Relaxed structures: In0.375Al0.625Sb/In0.875Al0.125Sb on InAs0.1875Sb0.8125(110)

Each layer is strained to the substrate's lattice, and an alloy is one quasirandom cell.

Bulk In0.375Al0.625Sb, strained in its (110) plane (In0.375Al0.625Sb), relaxed in r2SCAN+rVV10:
{"group": "Pm", "cell": {"a": 9.113, "b": 8.777, "c": 12.888, "beta": 90.0}, "sites": [["Al", "1a", 0.503, 0, 0.9955], ["Al", "1a", 0.5032, 0, 0.5025], ["Al", "1a", 0.997, 0, 0.9961], ["Al", "1b", 0.5032, 0.5, 0.9952], ["Al", "2c", 0.2531, 0.2467, 0.7526], ["Al", "2c", 0.7467, 0.2467, 0.2454], ["Al", "2c", 0.7473, 0.2467, 0.7519], ["In", "1a", 0.9962, 0, 0.5018], ["In", "1b", 0.5037, 0.5, 0.5017], ["In", "1b", 0.9958, 0.5, 0.5018], ["In", "1b", 0.9972, 0.5, 0.9949], ["In", "2c", 0.2532, 0.2462, 0.2446], ["Sb", "1a", 0.2501, 0, 0.8796], ["Sb", "1a", 0.2603, 0, 0.3841], ["Sb", "1a", 0.7391, 0, 0.3722], ["Sb", "1a", 0.7501, 0, 0.8764], ["Sb", "1b", 0.2496, 0.5, 0.3763], ["Sb", "1b", 0.2605, 0.5, 0.8723], ["Sb", "1b", 0.7395, 0.5, 0.8689], ["Sb", "1b", 0.7496, 0.5, 0.3645], ["Sb", "2c", 0.5014, 0.2396, 0.6322], ["Sb", "2c", 0.5095, 0.2499, 0.1172], ["Sb", "2c", 0.9906, 0.2395, 0.1246], ["Sb", "2c", 0.9991, 0.2499, 0.6396]]}

Bulk In0.875Al0.125Sb, strained in its (110) plane (2 Al, 14 In and 16 Sb atoms), relaxed in r2SCAN+rVV10:
32
Lattice="9.1132 0 0 0 12.888 0 0 0 9.1927" pbc="T T T"
Sb 2.287 4.829 1.141
Sb 6.826 4.803 1.149
In 4.571 6.467 1.128
In 9.098 6.473 1.128
Sb 6.833 11.194 1.061
In 4.576 12.873 1.137
In 9.091 12.869 1.135
Sb 2.277 11.272 1.15
Sb 9.106 1.582 3.447
Sb 4.557 8.05 3.446
Sb 4.567 1.502 3.537
In 2.3 3.202 3.463
In 6.815 3.196 3.462
Sb 0 8.075 3.454
In 2.292 9.695 3.468
In 6.822 9.699 3.465
Sb 6.835 4.828 5.745
Sb 2.366 11.351 5.747
Sb 2.279 4.854 5.755
In 4.571 6.474 5.765
In 9.099 6.48 5.764
Sb 6.749 11.272 5.832
Al 4.575 12.866 5.761
In 9.095 12.865 5.758
Sb 4.556 1.526 7.956
Sb 0.001 1.607 8.043
In 2.3 3.21 8.03
In 6.814 3.202 8.029
Sb 4.643 8.131 8.043
Sb 9.025 8.154 8.033
In 2.29 9.692 8.024
Al 6.819 9.693 8.026

A superlattice of the two layers (24 Al, 40 In and 64 Sb atoms), relaxed in r2SCAN:
128
Lattice="9.1132 0 0 0 12.888 0 0 0 35.9396" pbc="T T T"
Sb 2.281 4.873 1.046
In 4.59 6.488 1.136
In 9.076 6.494 1.078
Sb 6.743 11.204 1.067
Al 4.588 12.831 1.097
In 9.083 12.828 1.141
Sb 6.829 4.764 1.214
Sb 2.371 11.301 1.213
Sb 4.65 1.534 3.282
In 2.308 3.176 3.293
Sb 9.111 8.27 3.279
Al 6.811 9.711 3.308
Sb 9.023 1.635 3.405
Al 6.805 3.183 3.376
Sb 4.565 8.181 3.406
Al 2.307 9.721 3.375
Sb 6.734 4.825 5.521
Sb 2.374 4.968 5.469
Al 4.585 6.5 5.499
In 9.08 6.488 5.477
Sb 6.836 11.315 5.479
Sb 2.277 11.364 5.521
Al 4.584 12.851 5.479
Al 9.085 12.86 5.5
Sb 9.025 1.628 7.6
In 2.307 3.174 7.642
Sb 4.567 8.17 7.602
Al 6.81 9.71 7.649
Sb 4.644 1.53 7.672
Al 6.804 3.182 7.669
Sb 9.106 8.262 7.678
Al 2.306 9.72 7.67
Sb 6.831 4.72 9.883
Sb 2.274 4.866 9.882
In 4.588 6.485 9.887
In 9.075 6.49 9.882
Sb 6.74 11.219 9.874
Sb 2.374 11.266 9.883
Al 4.585 12.844 9.867
In 9.088 12.843 9.884
Sb 4.645 1.524 12.062
In 2.309 3.172 12.119
Al 6.805 3.179 12.095
Sb 9.106 8.273 12.077
Al 2.307 9.726 12.099
Al 6.81 9.714 12.102
Sb 9.026 1.624 12.173
Sb 4.567 8.176 12.167
Sb 6.739 4.837 14.234
Sb 2.371 4.986 14.277
Al 4.587 6.507 14.27
In 9.079 6.492 14.268
Sb 6.836 11.305 14.28
Sb 2.278 11.357 14.261
Al 4.586 12.846 14.255
Al 9.083 12.854 14.273
Sb 4.645 1.609 16.379
Sb 9.025 1.641 16.362
In 2.293 3.194 16.443
Al 6.819 3.206 16.382
Sb 4.563 8.165 16.385
Al 2.294 9.69 16.397
Al 6.824 9.682 16.441
Sb 9.112 8.226 16.493
Sb 6.831 4.738 18.581
In 4.574 6.444 18.642
Sb 2.284 11.216 18.586
Sb 6.83 11.192 18.65
In 9.1 12.862 18.644
Sb 2.284 4.806 18.744
In 9.097 6.447 18.699
In 4.569 12.863 18.696
Sb 9.112 1.552 20.978
In 2.3 3.179 21.045
In 6.818 3.179 20.953
Sb 4.564 8.02 20.973
Sb 9.11 8.052 21.02
In 2.295 9.678 20.962
In 6.822 9.678 21.033
Sb 4.565 1.482 21.098
Sb 2.278 4.836 23.324
Sb 6.837 4.799 23.26
In 4.573 6.453 23.302
In 9.098 6.459 23.325
Sb 2.366 11.32 23.264
Al 4.574 12.844 23.318
In 9.095 12.841 23.296
Sb 6.748 11.253 23.393
Sb 4.555 1.503 25.515
Sb 0.002 1.583 25.582
In 2.3 3.186 25.588
In 6.814 3.182 25.563
Sb 4.645 8.109 25.583
Sb 9.023 8.136 25.588
In 2.291 9.672 25.56
Al 6.819 9.676 25.583
Sb 6.831 11.175 27.81
Sb 2.287 4.811 27.881
Sb 6.824 4.779 27.887
In 4.571 6.449 27.863
In 9.097 6.45 27.868
Sb 2.278 11.248 27.889
In 9.091 12.848 27.871
In 4.575 12.855 27.892
Sb 9.106 1.562 30.183
In 2.299 3.182 30.195
In 6.815 3.179 30.213
Sb 4.559 8.024 30.186
Sb 9.111 8.047 30.195
In 2.292 9.67 30.215
In 6.821 9.676 30.209
Sb 4.565 1.486 30.294
Sb 2.28 4.817 32.489
Sb 6.832 4.787 32.524
In 4.57 6.444 32.505
In 9.098 6.453 32.506
Sb 2.366 11.327 32.5
In 9.097 12.848 32.496
Al 4.571 12.852 32.524
Sb 6.746 11.264 32.563
Sb 9.017 8.174 34.743
Sb 4.555 1.425 34.788
Sb 0.004 1.571 34.793
In 2.317 3.163 34.759
In 6.799 3.155 34.821
Sb 4.649 8.113 34.771
In 2.302 9.701 34.809
Al 6.804 9.705 34.762
